Relaxed structures from a DFT study of (benzene)(1,3-cyclohexadiene)ruthenium adsorbed on bare RuO2(110)

They can include metastable forms and reference structures, such as a clean host or a free molecule. Learned potentials proposed many of the starting structures, and made any amorphous part.

A slab (C12H14O72Ru37, net moment 8.5 μB), relaxed in r2SCAN+rVV10 with the first 36 atoms held:
135
Lattice="11.253 0 0 -4.1649 10.4539 0 0 0 30" pbc="T T F"
O 0 0 5
O 8.683 1.742 5
O 6.114 3.484 5
O 3.544 5.227 5
O 0.975 6.969 5
O -1.594 8.711 5
O 2.367 0.725 6.229
Ru 4.341 0.871 6.229
Ru 9.967 0.871 6.229
O 6.316 1.017 6.229
O -0.202 2.467 6.229
Ru 1.772 2.613 6.229
Ru 7.398 2.613 6.229
O 3.747 2.759 6.229
O 8.481 4.21 6.229
Ru -0.797 4.356 6.229
Ru 4.829 4.356 6.229
O 1.177 4.501 6.229
O 5.911 5.952 6.229
Ru 2.26 6.098 6.229
Ru 7.886 6.098 6.229
O -1.392 6.244 6.229
O 3.342 7.694 6.229
Ru -0.31 7.84 6.229
Ru 5.316 7.84 6.229
O 7.29 7.986 6.229
O 0.773 9.436 6.229
Ru -2.879 9.582 6.229
Ru 2.747 9.582 6.229
O 4.721 9.728 6.229
O 0 0 7.457
O 8.683 1.742 7.457
O 6.114 3.484 7.457
O 3.544 5.227 7.457
O 0.975 6.969 7.457
O -1.594 8.711 7.457
O 4.34 0.868 8.101
O 1.773 2.611 8.1
O -0.803 4.357 8.102
O 7.886 6.1 8.105
O 5.319 7.838 8.102
O 2.745 9.581 8.1
Ru 3.057 1.738 9.328
Ru 0.486 3.484 9.316
Ru 9.163 5.234 9.337
Ru 6.609 6.966 9.337
Ru 4.031 8.71 9.318
Ru 1.459 10.453 9.325
Ru 11.248 0.001 9.416
O 1.971 0.145 9.386
O 6.707 1.595 9.377
Ru 8.681 1.743 9.414
O -0.598 1.889 9.375
O 4.138 3.336 9.377
Ru 6.112 3.484 9.415
O 8.085 3.633 9.382
O 1.571 5.078 9.374
Ru 3.545 5.225 9.414
O 5.52 5.372 9.381
O -0.998 6.823 9.386
Ru 0.978 6.966 9.416
O 2.951 7.113 9.376
O 7.682 8.567 9.386
Ru -1.595 8.711 9.424
O 0.381 8.854 9.385
O 5.11 10.308 9.375
O 4.343 0.867 10.564
O 1.767 2.611 10.557
O -0.797 4.353 10.55
O 7.889 6.109 10.593
O 5.316 7.84 10.555
O 2.744 9.579 10.56
O 8.676 1.739 11.342
O 6.108 3.482 11.343
O 3.544 5.224 11.343
O -1.599 8.707 11.343
O 11.22 0.014 11.354
O 1.002 6.951 11.353
Ru 4.337 0.866 12.427
Ru 1.766 2.608 12.41
Ru -0.793 4.357 12.399
Ru 5.308 7.845 12.404
Ru 2.742 9.579 12.411
Ru 7.885 6.099 12.488
O 2.365 0.725 12.551
O 6.308 0.991 12.608
O -0.196 2.489 12.629
Ru 7.402 2.61 12.648
O 3.722 2.742 12.588
O 8.503 4.217 12.572
O 1.165 4.476 12.63
O 5.903 5.981 12.608
O -1.385 6.228 12.55
O 3.355 7.711 12.637
Ru -0.294 7.818 12.597
O 7.267 7.988 12.585
O 0.777 9.437 12.593
Ru -2.907 9.589 12.595
O 4.698 9.712 12.637
Ru 9.954 0.88 12.693
Ru 4.818 4.357 12.652
Ru 2.268 6.087 12.695
O 11.22 0.031 13.79
O 8.677 1.757 13.813
O 6.113 3.489 13.778
O 3.546 5.213 13.815
O 1.008 6.941 13.794
O -1.599 8.713 13.844
H 4.481 1.263 14.429
H 7.218 5.208 14.474
H 2.198 1.609 14.767
H -1.728 4.443 14.96
C 7.904 5.866 15.023
C -2.083 5.372 15.4
H 6.403 7.362 15.383
C 4.19 1.111 15.491
C 7.392 7.003 15.647
H 1.264 9.723 15.56
C 2.717 1.447 15.721
Ru -1.379 8.923 15.741
C 0.331 10.149 15.923
H 4.861 1.825 15.982
H 2.6 2.37 16.3
C 2.039 0.293 16.426
C -1.339 6.008 16.365
H 0.955 0.359 16.485
H -0.37 5.621 16.656
C 8.096 7.633 16.681
C -1.865 7.146 17.035
C -0.103 9.74 17.235
H 7.592 8.368 17.296
C -1.439 10.098 17.52
H 0.488 9.122 17.9
H -1.422 7.435 17.98
H -1.943 9.749 18.415

A slab (C12H14O72Ru37, net moment 9.4 μB), relaxed in r2SCAN+rVV10 with the first 36 atoms held:
135
Lattice="11.253 0 0 -4.1649 10.4539 0 0 0 30" pbc="T T F"
O 0 0 5
O 8.683 1.742 5
O 6.114 3.484 5
O 3.544 5.227 5
O 0.975 6.969 5
O -1.594 8.711 5
O 2.367 0.725 6.229
Ru 4.341 0.871 6.229
Ru 9.967 0.871 6.229
O 6.316 1.017 6.229
O -0.202 2.467 6.229
Ru 1.772 2.613 6.229
Ru 7.398 2.613 6.229
O 3.747 2.759 6.229
O 8.481 4.21 6.229
Ru -0.797 4.356 6.229
Ru 4.829 4.356 6.229
O 1.177 4.501 6.229
O 5.911 5.952 6.229
Ru 2.26 6.098 6.229
Ru 7.886 6.098 6.229
O -1.392 6.244 6.229
O 3.342 7.694 6.229
Ru -0.31 7.84 6.229
Ru 5.316 7.84 6.229
O 7.29 7.986 6.229
O 0.773 9.436 6.229
Ru -2.879 9.582 6.229
Ru 2.747 9.582 6.229
O 4.721 9.728 6.229
O 0 0 7.457
O 8.683 1.742 7.457
O 6.114 3.484 7.457
O 3.544 5.227 7.457
O 0.975 6.969 7.457
O -1.594 8.711 7.457
O 4.34 0.866 8.1
O 1.772 2.618 8.101
O -0.796 4.361 8.101
O 7.888 6.101 8.102
O 5.313 7.835 8.103
O 2.746 9.575 8.102
Ru 3.057 1.742 9.323
Ru 0.488 3.49 9.326
Ru -2.08 5.23 9.329
Ru 6.601 6.969 9.329
Ru 4.03 8.707 9.329
Ru 1.462 10.45 9.325
Ru 11.248 0.003 9.409
O 1.97 0.147 9.382
O 6.712 1.592 9.371
Ru 8.685 1.741 9.409
O -0.596 1.892 9.373
O 4.144 3.337 9.378
Ru 6.119 3.481 9.407
O 8.093 3.63 9.375
O 1.571 5.083 9.391
Ru 3.545 5.226 9.408
O 5.522 5.369 9.383
O -0.999 6.825 9.393
Ru 0.974 6.969 9.442
O 2.948 7.113 9.395
O 7.68 8.569 9.383
Ru -1.597 8.712 9.409
O 0.378 8.856 9.393
O 5.11 10.307 9.371
O 4.343 0.869 10.551
O 1.774 2.621 10.56
O -0.793 4.364 10.569
O 7.89 6.102 10.569
O 5.314 7.837 10.57
O 2.745 9.578 10.567
O 11.221 0.011 11.338
O 8.687 1.737 11.345
O 6.137 3.467 11.333
O 3.562 5.208 11.351
O 0.971 6.965 11.382
O -1.622 8.721 11.353
Ru 4.338 0.865 12.403
Ru 1.766 2.62 12.412
Ru -0.8 4.357 12.422
Ru 7.886 6.098 12.422
Ru 5.317 7.832 12.423
Ru 2.747 9.573 12.424
O 2.357 0.755 12.577
O 6.304 0.986 12.608
O -0.194 2.494 12.626
O 3.736 2.728 12.602
O 8.498 4.229 12.619
O 1.174 4.499 12.632
O 5.935 5.959 12.623
Ru 2.32 6.059 12.596
O -1.402 6.243 12.639
O 3.352 7.69 12.62
Ru -0.37 7.881 12.599
O 7.267 7.969 12.63
O 0.772 9.435 12.591
O 4.703 9.7 12.631
Ru 9.958 0.872 12.668
Ru 7.406 2.606 12.652
Ru 4.863 4.322 12.671
Ru -2.92 9.606 12.668
O 11.242 0.017 13.821
O 8.672 1.734 13.804
O 6.127 3.455 13.815
O 3.62 5.157 13.781
O -1.67 8.784 13.8
O 0.985 6.988 13.988
H 3.66 0.483 14.463
H 6.084 1.126 14.97
C 1.016 7.034 15.277
H 3.089 6.646 15.38
C 4.055 0.572 15.473
H -1.061 7.582 15.474
C 5.383 0.903 15.766
H 2.072 5.328 15.81
C 2.196 6.408 15.955
C -0.124 7.459 16.006
H 2.171 8.905 16.023
H -2.022 10.374 16.243
C 3.149 0.225 16.509
Ru 0.783 9.347 16.689
C 5.837 0.863 17.117
H 6.876 1.059 17.338
C 2.36 6.758 17.44
C -0.041 7.562 17.429
H 3.331 7.228 17.599
C 3.571 0.275 17.854
H 2.363 5.836 18.034
H -0.943 7.671 18.019
C 1.272 7.659 17.967
C 4.927 0.556 18.155
H 2.887 0.007 18.649
H 1.344 7.886 19.028
H 5.272 0.522 19.181

A slab (C12H14O72Ru37, net moment 10.1 μB), relaxed in r2SCAN+rVV10 with the first 36 atoms held:
135
Lattice="11.253 0 0 -4.1649 10.4539 0 0 0 30" pbc="T T F"
O 0 0 5
O 8.683 1.742 5
O 6.114 3.484 5
O 3.544 5.227 5
O 0.975 6.969 5
O -1.594 8.711 5
O 2.367 0.725 6.229
Ru 4.341 0.871 6.229
Ru 9.967 0.871 6.229
O 6.316 1.017 6.229
O -0.202 2.467 6.229
Ru 1.772 2.613 6.229
Ru 7.398 2.613 6.229
O 3.747 2.759 6.229
O 8.481 4.21 6.229
Ru -0.797 4.356 6.229
Ru 4.829 4.356 6.229
O 1.177 4.501 6.229
O 5.911 5.952 6.229
Ru 2.26 6.098 6.229
Ru 7.886 6.098 6.229
O -1.392 6.244 6.229
O 3.342 7.694 6.229
Ru -0.31 7.84 6.229
Ru 5.316 7.84 6.229
O 7.29 7.986 6.229
O 0.773 9.436 6.229
Ru -2.879 9.582 6.229
Ru 2.747 9.582 6.229
O 4.721 9.728 6.229
O 0 0 7.457
O 8.683 1.742 7.457
O 6.114 3.484 7.457
O 3.544 5.227 7.457
O 0.975 6.969 7.457
O -1.594 8.711 7.457
O 4.343 0.871 8.1
O 1.772 2.616 8.102
O -0.798 4.357 8.107
O 7.89 6.097 8.105
O 5.315 7.842 8.1
O 2.747 9.583 8.101
Ru 5.627 0.001 9.326
Ru 3.057 1.743 9.321
Ru 0.481 3.489 9.333
Ru -2.078 5.224 9.342
Ru 6.603 6.968 9.322
Ru 4.032 8.712 9.325
Ru 0.002 0 9.414
O 1.975 0.147 9.373
O 6.709 1.597 9.381
Ru 8.684 1.742 9.414
O -0.595 1.888 9.378
O 4.139 3.339 9.377
Ru 6.113 3.486 9.415
O 8.088 3.63 9.382
O 1.57 5.082 9.383
Ru 3.546 5.227 9.415
O 5.519 5.374 9.373
O -0.998 6.824 9.387
Ru 0.977 6.97 9.416
O 2.951 7.115 9.378
O 7.684 8.566 9.375
Ru -1.595 8.713 9.414
O 0.38 8.858 9.38
O 5.116 10.308 9.379
O 4.342 0.872 10.566
O 1.77 2.614 10.559
O -0.795 4.344 10.587
O 7.877 6.104 10.563
O 5.319 7.839 10.563
O 2.747 9.584 10.566
O 0.01 0 11.342
O 8.684 1.732 11.337
O 6.105 3.489 11.342
O 3.556 5.227 11.345
O 0.99 6.978 11.341
O -1.597 8.731 11.341
Ru 4.345 0.874 12.417
Ru 1.777 2.615 12.409
Ru 7.898 6.094 12.432
Ru 5.325 7.839 12.415
Ru 2.753 9.587 12.416
O 8.494 4.22 12.544
Ru -0.797 4.37 12.486
O -1.401 6.249 12.525
O 2.382 0.748 12.627
Ru 9.975 0.871 12.646
O 6.305 1.003 12.617
O -0.182 2.486 12.609
Ru 7.402 2.62 12.643
O 3.737 2.744 12.632
O 1.185 4.483 12.605
O 5.93 5.972 12.621
Ru 2.271 6.097 12.647
O 3.362 7.717 12.619
Ru -0.313 7.849 12.636
O 7.283 7.968 12.626
O 0.79 9.46 12.623
O 4.716 9.708 12.61
Ru 4.84 4.361 12.672
Ru -2.881 9.585 12.673
O 0.004 0.005 13.79
O 8.675 1.731 13.756
O 6.125 3.496 13.786
O 3.557 5.234 13.792
O 0.969 6.966 13.761
O -1.595 8.715 13.781
H -0.221 5.114 14.407
H 8.241 5.539 14.433
H -0.466 2.548 14.958
C -1.063 4.699 14.987
C -2.231 5.614 15.248
H -1.89 6.649 15.239
C -0.994 3.34 15.47
H 2.781 4.135 15.773
H 1.97 6.458 15.822
H 7.313 4.817 16.327
C 2.217 4.476 16.633
C 8.292 5.258 16.552
C 9.641 3.113 16.725
C 1.776 5.815 16.672
Ru -0.02 4.522 16.933
H 8.109 6.165 17.131
H 9.696 2.14 17.199
C 9.121 4.284 17.358
H 2.101 2.54 17.613
C 1.826 3.586 17.665
C 1.013 6.308 17.764
H 0.666 7.331 17.769
H 8.829 4.178 18.4
C 1.091 4.072 18.781
C 0.683 5.427 18.822
H 0.787 3.393 19.567
H 0.063 5.773 19.639

A slab (C12H14O72Ru37, net moment 10.1 μB), relaxed in r2SCAN+rVV10 with the first 36 atoms held:
135
Lattice="11.253 0 0 -4.1649 10.4539 0 0 0 30" pbc="T T F"
O 0 0 5
O 8.683 1.742 5
O 6.114 3.484 5
O 3.544 5.227 5
O 0.975 6.969 5
O -1.594 8.711 5
O 2.367 0.725 6.229
Ru 4.341 0.871 6.229
Ru 9.967 0.871 6.229
O 6.316 1.017 6.229
O -0.202 2.467 6.229
Ru 1.772 2.613 6.229
Ru 7.398 2.613 6.229
O 3.747 2.759 6.229
O 8.481 4.21 6.229
Ru -0.797 4.356 6.229
Ru 4.829 4.356 6.229
O 1.177 4.501 6.229
O 5.911 5.952 6.229
Ru 2.26 6.098 6.229
Ru 7.886 6.098 6.229
O -1.392 6.244 6.229
O 3.342 7.694 6.229
Ru -0.31 7.84 6.229
Ru 5.316 7.84 6.229
O 7.29 7.986 6.229
O 0.773 9.436 6.229
Ru -2.879 9.582 6.229
Ru 2.747 9.582 6.229
O 4.721 9.728 6.229
O 0 0 7.457
O 8.683 1.742 7.457
O 6.114 3.484 7.457
O 3.544 5.227 7.457
O 0.975 6.969 7.457
O -1.594 8.711 7.457
O 4.345 0.874 8.099
O 1.774 2.617 8.1
O -0.8 4.363 8.102
O 7.881 6.105 8.111
O 5.324 7.839 8.112
O 2.755 9.583 8.102
Ru 5.631 0.001 9.32
Ru 3.059 1.745 9.324
Ru 0.486 3.489 9.321
Ru 9.164 5.234 9.335
Ru 4.04 8.707 9.336
Ru 0 0.006 9.411
O 1.976 0.149 9.378
O 6.711 1.598 9.378
Ru 8.685 1.745 9.411
O -0.595 1.894 9.367
O 4.142 3.342 9.386
Ru 6.118 3.486 9.415
O 8.09 3.633 9.373
O 1.57 5.084 9.378
Ru 3.545 5.231 9.415
O 5.52 5.375 9.388
O -0.999 6.825 9.38
Ru 0.976 6.972 9.411
Ru 6.603 6.973 9.357
O 2.95 7.118 9.374
O 7.686 8.57 9.395
Ru -1.589 8.714 9.412
O 0.384 8.86 9.367
O 5.115 10.31 9.38
O 4.345 0.87 10.559
O 1.77 2.616 10.559
O -0.803 4.358 10.562
O 7.891 6.087 10.599
O 5.303 7.841 10.601
O 2.75 9.578 10.561
O -0.007 0.034 11.332
O 8.691 1.756 11.337
O 6.133 3.485 11.338
O 3.537 5.245 11.338
O 0.982 6.983 11.337
O -1.562 8.718 11.333
Ru 4.35 0.875 12.409
Ru 1.772 2.623 12.409
Ru -0.803 4.365 12.411
Ru 2.756 9.582 12.411
Ru 7.884 6.114 12.485
Ru 5.332 7.845 12.49
O 7.297 7.996 12.497
O 2.386 0.753 12.598
O 6.315 0.994 12.599
O -0.191 2.502 12.621
O 3.737 2.745 12.578
Ru 4.829 4.356 12.617
O 1.155 4.493 12.597
O 5.921 5.967 12.598
O -1.396 6.232 12.623
O 0.799 9.46 12.623
Ru -2.871 9.597 12.591
O 4.71 9.723 12.62
Ru 9.964 0.886 12.666
Ru 7.409 2.61 12.665
O 8.497 4.233 12.655
Ru 2.25 6.107 12.662
O 3.355 7.719 12.655
Ru -0.296 7.843 12.668
O 0.001 0.029 13.747
O 3.498 5.192 13.748
O 8.682 1.74 13.806
O 6.101 3.433 13.753
O 0.971 6.967 13.806
O -1.571 8.723 13.75
H -3.464 8.75 15.104
H -2.367 6.504 15.21
C 7.804 6.571 15.194
C 7.185 7.866 15.22
C 5.753 7.966 15.154
H 5.295 8.949 15.155
C 7.005 5.44 15.531
C 4.985 6.813 15.495
H 3.913 6.903 15.61
H 7.479 4.479 15.675
C 5.602 5.552 15.684
H 5.006 4.681 15.908
Ru 6.563 7.017 17.052
H 6.721 9.525 18.391
H -2.449 8.061 18.47
H 4.518 8.305 18.493
H 8.397 5.58 18.639
C 6.659 8.466 18.617
C 5.423 7.743 18.713
C 7.819 7.651 18.661
C 7.552 6.247 18.792
H 4.387 6.052 19.503
H 6.268 4.728 19.568
C 6.523 5.765 19.795
C 5.268 6.649 19.75
H 5.069 7.099 20.732
H 6.964 5.761 20.8

A slab (C12H14O72Ru37, net moment 4.7 μB), relaxed in rev-vdW-DF2 with the first 36 atoms held:
135
Lattice="11.316 0 0 -4.1882 10.5124 0 0 0 30.168" pbc="T T F"
O 0 0 5.028
O 8.732 1.752 5.028
O 6.148 3.503 5.028
O 3.564 5.256 5.028
O 0.981 7.008 5.028
O -1.603 8.76 5.028
O 2.38 0.729 6.264
Ru 4.365 0.876 6.264
Ru 10.023 0.876 6.264
O 6.351 1.023 6.264
O -0.203 2.481 6.264
Ru 1.782 2.628 6.264
Ru 7.439 2.628 6.264
O 3.768 2.775 6.264
O 8.528 4.234 6.264
Ru -0.802 4.38 6.264
Ru 4.856 4.38 6.264
O 1.184 4.526 6.264
O 5.944 5.985 6.264
Ru 2.273 6.132 6.264
Ru 7.93 6.132 6.264
O -1.4 6.279 6.264
O 3.361 7.737 6.264
Ru -0.312 7.884 6.264
Ru 5.346 7.884 6.264
O 7.331 8.031 6.264
O 0.777 9.489 6.264
Ru -2.895 9.636 6.264
Ru 2.762 9.636 6.264
O 4.747 9.783 6.264
O 0 0 7.499
O 8.732 1.752 7.499
O 6.148 3.503 7.499
O 3.564 5.256 7.499
O 0.981 7.008 7.499
O -1.603 8.76 7.499
O 4.365 0.874 8.156
O 1.784 2.626 8.157
O -0.808 4.377 8.159
O 7.93 6.132 8.161
O 5.346 7.877 8.159
O 2.762 9.635 8.156
O 1.98 0.137 9.43
O 6.751 1.611 9.429
Ru 3.075 1.748 9.374
O -0.603 1.886 9.43
O 4.167 3.363 9.43
Ru 0.489 3.501 9.366
O 8.125 3.643 9.435
O 1.581 5.115 9.427
Ru 9.211 5.263 9.383
O 5.546 5.392 9.435
O -1.002 6.867 9.426
Ru 6.649 7 9.384
O 2.957 7.146 9.432
O 7.732 8.618 9.426
Ru -1.603 8.759 9.448
Ru 4.053 8.757 9.367
O 0.377 8.898 9.429
O 5.148 10.369 9.427
Ru 1.469 10.511 9.371
Ru 8.732 1.75 9.455
Ru 6.147 3.502 9.461
Ru 3.563 5.255 9.456
Ru 0.977 7.006 9.46
Ru 7.128 10.508 9.458
O 4.369 0.872 10.597
O 1.778 2.623 10.596
O -0.803 4.376 10.584
O 7.935 6.141 10.631
O 5.349 7.88 10.588
O 2.759 9.631 10.597
O 8.733 1.74 11.389
O 6.143 3.498 11.396
O 3.554 5.255 11.39
O 0.986 6.991 11.407
O -1.609 8.748 11.376
O 7.106 10.509 11.404
Ru 4.36 0.867 12.484
Ru 1.777 2.612 12.478
Ru -0.806 4.374 12.456
Ru 5.34 7.877 12.461
Ru 2.751 9.625 12.475
O 2.389 0.725 12.59
O 6.339 0.989 12.621
O -0.195 2.5 12.634
O 3.742 2.748 12.609
O 8.55 4.231 12.608
O 1.163 4.489 12.635
O 5.936 6.006 12.632
Ru 7.923 6.116 12.59
O -1.411 6.246 12.603
O 3.373 7.751 12.636
O 7.304 8.006 12.623
O 0.777 9.498 12.62
O 4.721 9.75 12.636
Ru 10.011 0.872 12.706
Ru 7.444 2.612 12.689
Ru 4.838 4.376 12.692
Ru 2.273 6.115 12.709
Ru -0.329 7.869 12.669
Ru -2.902 9.614 12.662
O 0.004 0.003 13.771
O 8.727 1.739 13.831
O 6.151 3.508 13.788
O 3.548 5.237 13.835
O 0.979 7.008 13.773
O -1.623 8.743 13.942
H 4.458 1.074 14.482
H 7.262 5.197 14.53
H 2.228 1.661 14.827
H -1.662 4.627 15.021
C 7.938 5.968 14.957
H 6.323 7.381 15.28
C -2.109 5.534 15.444
C 4.183 1.024 15.572
C 7.324 7.072 15.597
H 1.177 9.66 15.75
C 2.727 1.442 15.791
Ru -1.512 8.946 15.879
H 4.903 1.743 16.003
C 0.238 10.128 16.071
H 2.659 2.369 16.388
C 1.974 0.316 16.475
H 0.883 0.419 16.48
C -1.471 6.182 16.478
C 7.918 7.717 16.682
H -0.508 5.82 16.842
C -2.099 7.293 17.14
H 7.338 8.438 17.261
C -0.258 9.768 17.382
C -1.598 10.175 17.614
H 0.297 9.153 18.094
H -1.793 7.522 18.163
H -2.147 9.884 18.513

A slab (C12H14O72Ru37, net moment 6.6 μB), relaxed in vdW-DF2 with the first 36 atoms held:
135
Lattice="11.6063 0 0 -4.2956 10.7821 0 0 0 30.942" pbc="T T F"
O 0 0 5.157
O 8.956 1.797 5.157
O 6.306 3.593 5.157
O 3.655 5.391 5.157
O 1.006 7.188 5.157
O -1.644 8.985 5.157
O 2.441 0.748 6.425
Ru 4.477 0.898 6.425
Ru 10.28 0.898 6.425
O 6.514 1.049 6.425
O -0.208 2.545 6.425
Ru 1.828 2.695 6.425
Ru 7.63 2.695 6.425
O 3.865 2.846 6.425
O 8.747 4.342 6.425
Ru -0.822 4.493 6.425
Ru 4.981 4.493 6.425
O 1.214 4.642 6.425
O 6.097 6.139 6.425
Ru 2.331 6.29 6.425
Ru 8.134 6.29 6.425
O -1.436 6.44 6.425
O 3.447 7.936 6.425
Ru -0.32 8.086 6.425
Ru 5.483 8.086 6.425
O 7.519 8.237 6.425
O 0.797 9.732 6.425
Ru -2.969 9.883 6.425
Ru 2.833 9.883 6.425
O 4.869 10.034 6.425
O 0 0 7.691
O 8.956 1.797 7.691
O 6.306 3.593 7.691
O 3.655 5.391 7.691
O 1.006 7.188 7.691
O -1.644 8.985 7.691
O 4.477 0.897 8.367
O 1.828 2.694 8.366
O -0.825 4.495 8.367
O 8.134 6.292 8.371
O 5.486 8.085 8.368
O 2.833 9.882 8.366
Ru 5.802 -0.001 9.618
Ru 3.154 1.794 9.619
Ru 0.502 3.594 9.612
Ru 9.455 5.396 9.624
Ru 6.814 7.187 9.626
Ru 4.159 8.984 9.614
Ru 0 0.001 9.7
O 2.034 0.144 9.678
O 6.922 1.651 9.672
Ru 8.956 1.797 9.7
O -0.617 1.944 9.67
O 4.273 3.448 9.673
Ru 6.306 3.594 9.7
O 8.338 3.741 9.674
O 1.623 5.244 9.67
Ru 3.656 5.391 9.7
O 5.691 5.537 9.675
O -1.028 7.043 9.679
Ru 1.007 7.188 9.701
O 3.04 7.334 9.671
O 7.929 8.84 9.679
Ru -1.645 8.985 9.71
O 0.388 9.13 9.678
O 5.277 10.636 9.671
O 4.478 0.893 10.88
O 1.823 2.693 10.877
O -0.821 4.493 10.874
O 8.137 6.298 10.901
O 5.485 8.088 10.88
O 2.832 9.88 10.879
O 11.588 0.011 11.69
O 8.958 1.795 11.68
O 6.305 3.594 11.681
O 3.653 5.395 11.68
O 1.024 7.175 11.691
O -1.647 8.982 11.697
Ru 4.478 0.899 12.805
Ru 1.825 2.691 12.797
Ru -0.82 4.495 12.791
Ru 8.134 6.29 12.84
Ru 5.483 8.088 12.797
Ru 2.831 9.88 12.798
O 2.448 0.757 12.941
O 3.839 2.829 12.939
O -1.438 6.424 12.943
O 6.508 1.019 12.957
O -0.194 2.573 12.987
Ru 7.634 2.691 13.019
O 8.771 4.357 12.951
Ru 4.973 4.492 13.02
O 1.196 4.614 12.984
O 6.102 6.167 12.971
O 3.466 7.96 12.989
Ru -0.302 8.071 12.996
O 7.503 8.229 12.959
O 0.808 9.743 12.958
Ru -2.995 9.892 12.994
O 4.848 10.007 12.988
Ru 10.272 0.903 13.057
Ru 2.336 6.281 13.057
O 6.3 3.587 14.149
O 11.59 0.023 14.168
O 8.958 1.802 14.185
O 3.652 5.385 14.184
O 1.027 7.178 14.169
O -1.618 9.024 14.303
H 4.624 1.274 14.938
H 7.38 5.272 15.143
H 2.425 1.915 15.344
H 9.701 4.565 15.651
C 8.021 5.919 15.735
C 4.398 1.236 16.021
C 9.321 5.489 16.074
H 6.492 7.407 16.053
Ru -1.37 9.394 16.204
H 1.337 10.178 16.242
C 2.925 1.646 16.281
C 7.497 7.088 16.304
H 5.108 1.959 16.44
C 0.381 10.607 16.534
C 2.167 0.492 16.939
H 2.875 2.536 16.92
H 1.084 0.588 16.953
C -1.519 6.214 16.98
H -0.525 5.88 17.249
C 8.241 7.808 17.252
C -2.057 7.375 17.589
H 7.783 8.633 17.781
C -0.146 10.219 17.828
C -1.497 10.586 18.049
H -1.548 7.8 18.444
H 0.4 9.591 18.521
H -2.046 10.239 18.917

A slab (C12H14O72Ru37, net moment 2.8 μB), relaxed in rev-vdW-DF2 with the first 36 atoms held:
135
Lattice="11.316 0 0 -4.1882 10.5124 0 0 0 30.168" pbc="T T F"
O 0 0 5.028
O 8.732 1.752 5.028
O 6.148 3.503 5.028
O 3.564 5.256 5.028
O 0.981 7.008 5.028
O -1.603 8.76 5.028
O 2.38 0.729 6.264
Ru 4.365 0.876 6.264
Ru 10.023 0.876 6.264
O 6.351 1.023 6.264
O -0.203 2.481 6.264
Ru 1.782 2.628 6.264
Ru 7.439 2.628 6.264
O 3.768 2.775 6.264
O 8.528 4.234 6.264
Ru -0.802 4.38 6.264
Ru 4.856 4.38 6.264
O 1.184 4.526 6.264
O 5.944 5.985 6.264
Ru 2.273 6.132 6.264
Ru 7.93 6.132 6.264
O -1.4 6.279 6.264
O 3.361 7.737 6.264
Ru -0.312 7.884 6.264
Ru 5.346 7.884 6.264
O 7.331 8.031 6.264
O 0.777 9.489 6.264
Ru -2.895 9.636 6.264
Ru 2.762 9.636 6.264
O 4.747 9.783 6.264
O 0 0 7.499
O 8.732 1.752 7.499
O 6.148 3.503 7.499
O 3.564 5.256 7.499
O 0.981 7.008 7.499
O -1.603 8.76 7.499
O 4.367 0.872 8.155
O 1.782 2.632 8.155
O -0.802 4.387 8.158
O 7.93 6.129 8.158
O 5.341 7.877 8.157
O 2.757 9.627 8.158
Ru 11.309 0.001 9.435
O 1.978 0.141 9.426
O 6.757 1.606 9.429
Ru 3.074 1.752 9.368
O -0.605 1.897 9.422
O 4.17 3.362 9.428
Ru 0.489 3.509 9.371
O 8.134 3.638 9.436
O 1.58 5.12 9.439
Ru -2.094 5.256 9.378
O 5.545 5.39 9.436
O -1.003 6.87 9.443
Ru 6.637 7.004 9.374
O 2.954 7.146 9.445
O 7.727 8.618 9.424
Ru 4.05 8.754 9.375
O 0.373 8.898 9.446
O 5.14 10.369 9.418
Ru 1.471 10.508 9.373
Ru 8.735 1.747 9.467
Ru 6.153 3.498 9.45
Ru 3.561 5.255 9.457
Ru 0.975 7.008 9.476
Ru -1.609 8.761 9.461
O 4.365 0.871 10.587
O 1.787 2.64 10.59
O -0.801 4.383 10.605
O 7.933 6.136 10.605
O 5.338 7.873 10.599
O 2.763 9.631 10.607
O 11.285 0.005 11.354
O 8.737 1.737 11.41
O 6.164 3.481 11.383
O 3.574 5.234 11.405
O 0.969 7.003 11.432
O -1.634 8.768 11.413
Ru 4.359 0.862 12.465
Ru 1.776 2.632 12.465
Ru -0.808 4.369 12.486
Ru 7.925 6.127 12.485
Ru 5.341 7.868 12.476
Ru 2.762 9.625 12.491
O 2.363 0.755 12.586
O 6.334 0.987 12.634
O -0.18 2.492 12.63
O 3.754 2.737 12.621
O 8.542 4.249 12.627
O 1.166 4.515 12.648
O 5.965 5.988 12.637
O -1.419 6.258 12.649
O 3.366 7.742 12.633
O 7.298 8.014 12.634
O 0.781 9.491 12.616
O 4.74 9.737 12.646
Ru 10.077 0.828 12.72
Ru 7.448 2.613 12.684
Ru 4.895 4.335 12.702
Ru 2.317 6.098 12.659
Ru -0.382 7.92 12.662
Ru -2.984 9.684 12.7
O 8.751 1.721 13.756
O 3.603 5.205 13.773
O -1.672 8.804 13.776
O 6.149 3.475 13.868
O 0.011 0.013 13.988
O 0.979 7.026 14.067
H 3.666 0.587 14.515
H 6.035 1.286 15.187
H 3.113 6.744 15.449
C 1.02 7.098 15.358
C 3.999 0.628 15.559
H -1.079 7.604 15.562
C 5.299 1.003 15.942
H 2.11 5.42 15.953
C 2.221 6.516 16.048
C -0.126 7.525 16.091
H 2.098 9.066 16.084
H -2.134 10.403 16.195
C 3.042 0.214 16.532
Ru 0.694 9.458 16.784
C 5.68 0.931 17.317
C 2.401 6.929 17.52
C -0.044 7.627 17.52
H 6.703 1.162 17.611
H 3.355 7.463 17.638
C 3.381 0.252 17.906
H 2.477 6.021 18.146
H -0.954 7.684 18.121
C 1.272 7.782 18.052
C 4.715 0.554 18.293
H -1.535 10.454 18.657
H 1.343 8.013 19.12
H 5.003 0.501 19.344
